Relaxed point defects in Co8Ni3 (C2/m)

Each is one defect in a periodic cell, named by the atoms that it adds and removes. Nearby atoms may have rearranged, and its site needn't be the most stable one. Unless it was free, the lattice is the bulk crystal's, which may come from another functional.

One interstitial P atom (Co48Ni18P, net moment 98.5 μB), relaxed in r2SCAN with the lattice free:
67
Lattice="7.8143 3.5635 -0.0611 -3.9177 8.9322 -0.0042 -10.275 3.5534 8.6612" pbc="T T T"
Ni -3.881 8.906 0.011
Ni 0.089 10.755 0.009
Ni 3.953 9.033 0.075
Co -2.03 7.211 0.464
Co 5.404 3.796 0.699
Co 1.512 8.823 0.707
Co 1.603 1.791 0.77
Co -2.33 3.528 0.777
Co 1.56 5.322 0.762
Co 2.448 10.808 1.291
Co -0.772 5.3 1.545
Co 3.045 7.103 1.512
Co -0.765 8.951 1.546
Co -0.771 1.797 1.569
Co 3.101 3.595 1.551
P -3.437 6.958 1.938
Co 0.763 3.553 2.342
Co 0.732 7.119 2.318
Co -3.176 1.829 2.388
Co -3.156 9.056 2.379
Co -3.098 4.984 2.491
Co 0.568 10.73 2.488
Ni 2.273 5.345 3.125
Ni -1.591 7.104 3.12
Ni 2.285 8.929 3.06
Ni -1.525 3.479 3.2
Ni -5.562 8.961 3.159
Ni -1.67 10.728 3.16
Co -0.06 5.328 3.922
Co -0.066 8.899 3.893
Co -3.981 10.693 3.948
Co -3.999 3.501 4.008
Co -3.998 7.14 4.022
Co -7.905 8.965 3.962
Co 1.466 7.126 4.648
Co -2.401 5.324 4.746
Co -6.309 7.146 4.73
Co -2.411 8.921 4.702
Co -6.341 10.694 4.733
Co -2.443 12.493 4.699
Ni -4.778 5.328 5.44
Ni -8.658 7.126 5.5
Ni -0.865 7.132 5.45
Ni -4.768 8.939 5.479
Ni -8.705 10.698 5.527
Ni -4.768 12.471 5.491
Co -3.175 10.689 6.231
Co -7.082 5.376 6.277
Co -3.197 7.141 6.264
Co -7.106 8.914 6.26
Co -11.034 10.7 6.317
Co -7.105 12.486 6.305
Co -5.54 7.149 7.039
Co -9.454 12.502 7.039
Co -5.572 14.274 6.988
Co -9.43 5.335 7.093
Co -9.41 8.884 7.072
Co -5.528 10.722 7.074
Co -7.913 14.294 7.684
Co -7.878 7.11 7.847
Co -11.773 8.865 7.846
Co -3.974 8.912 7.797
Co -7.852 10.736 7.821
Co -11.76 12.578 7.814
Ni -10.234 7.097 8.643
Ni -6.402 8.953 8.59
Ni -10.118 10.642 8.581
